Relaxed structures: P-3m1 PtTe2(0001) on I4/mmm WSi2(110)

4 cells of PtTe2(0001) on 3 of WSi2(110), with [2-1-10] along [001]; the film is strained by −2.9% and −3.6% in the plane and +5.8% along its normal. The learned potential PET-MAD placed the film on the substrate, for up to three pairs of terminations. DFT then relaxed up to 6 Å on each side of the interface, with the rest of the substrate held and the rest of the film rigid, and the same atoms of each slab alone.

The strained slab of P-3m1 PtTe2(0001) alone (12 Pt and 24 Te atoms), relaxed in r2SCAN+rVV10:
36
Lattice="-6.7392 3.917 0 -0.0454 -7.834 0 0 0 28" pbc="T T F"
Te -1.132 -4.567 6.902
Te -4.502 -2.608 6.902
Te -1.109 -0.65 6.902
Te -4.479 1.309 6.903
Pt -3.388 -4.572 8.355
Pt -6.757 -2.614 8.355
Pt -3.365 -0.656 8.355
Pt -6.735 1.303 8.355
Te -2.274 -6.537 9.76
Te -5.643 -4.579 9.76
Te -2.251 -2.62 9.761
Te -5.621 -0.661 9.76
Te -1.144 -4.587 12.564
Te -4.514 -2.629 12.564
Te -1.121 -0.67 12.564
Te -4.491 1.288 12.564
Pt -3.402 -4.59 14.003
Pt -6.772 -2.631 14.003
Pt -3.38 -0.673 14.003
Pt -6.749 1.286 14.003
Te -2.267 -2.636 15.442
Te -5.636 -0.677 15.442
Te -2.244 1.281 15.442
Te -5.614 3.24 15.442
Te -1.156 -4.614 18.241
Te -4.525 -2.655 18.241
Te -1.133 -0.697 18.241
Te -4.503 1.262 18.241
Pt -0.044 -6.577 19.673
Pt -3.413 -4.618 19.673
Pt -0.021 -2.66 19.673
Pt -3.39 -0.701 19.673
Te -2.279 -2.666 21.132
Te -5.648 -0.707 21.132
Te -2.256 1.251 21.132
Te -5.626 3.21 21.132
